Relaxed crystal structures

Tl2(SeO3)3 (P21/c), relaxed in r2SCAN:
{"group": "P2_1/c", "cell": {"a": 4.643, "b": 11.372, "c": 17.299, "beta": 99.12}, "sites": [["Tl", "4e", 0.103, 0.1483, 0.3747], ["Tl", "4e", 0.378, 0.5615, 0.7063], ["Se", "4e", 0.1277, 0.6773, 0.3079], ["Se", "4e", 0.2295, 0.1043, 0.949], ["Se", "4e", 0.3188, 0.0559, 0.5897], ["O", "4e", 0.0482, 0.5335, 0.9158], ["O", "4e", 0.0662, 0.5276, 0.593], ["O", "4e", 0.0712, 0.0701, 0.2506], ["O", "4e", 0.0913, 0.2342, 0.9759], ["O", "4e", 0.1726, 0.745, 0.7239], ["O", "4e", 0.3582, 0.1652, 0.869], ["O", "4e", 0.4112, 0.1232, 0.6782], ["O", "4e", 0.4151, 0.5881, 0.1094], ["O", "4e", 0.441, 0.6066, 0.3378]]}

Mg3Mo2O9 (P21/m), relaxed in r2SCAN:
{"group": "P2_1/m", "cell": {"a": 7.725, "b": 7.101, "c": 8.451, "beta": 116.85}, "sites": [["Mg", "2a", 0, 0, 0], ["Mg", "2e", 0.1096, 0.25, 0.7702], ["Mg", "2e", 0.3449, 0.25, 0.2108], ["Mo", "2e", 0.5534, 0.25, 0.7051], ["Mo", "2e", 0.8386, 0.25, 0.2833], ["O", "2e", 0.0981, 0.25, 0.9961], ["O", "2e", 0.3581, 0.25, 0.757], ["O", "2e", 0.4585, 0.25, 0.4739], ["O", "2e", 0.5845, 0.25, 0.1818], ["O", "2e", 0.9234, 0.25, 0.5134], ["O", "4f", 0.078, 0.5468, 0.785], ["O", "4f", 0.3001, 0.5469, 0.2034]]}

Ba3W2O9 (R-3m), relaxed in r2SCAN:
{"group": "R-3m", "cell": {"a": 5.742, "c": 20.902}, "sites": [["Ba", "3a", 0, 0, 0], ["Ba", "6c", 0, 0, 0.2122], ["W", "6c", 0, 0, 0.3944], ["O", "9e", 0.5, 0, 0], ["O", "18h", 0.1749, 0.8251, 0.1043]]}
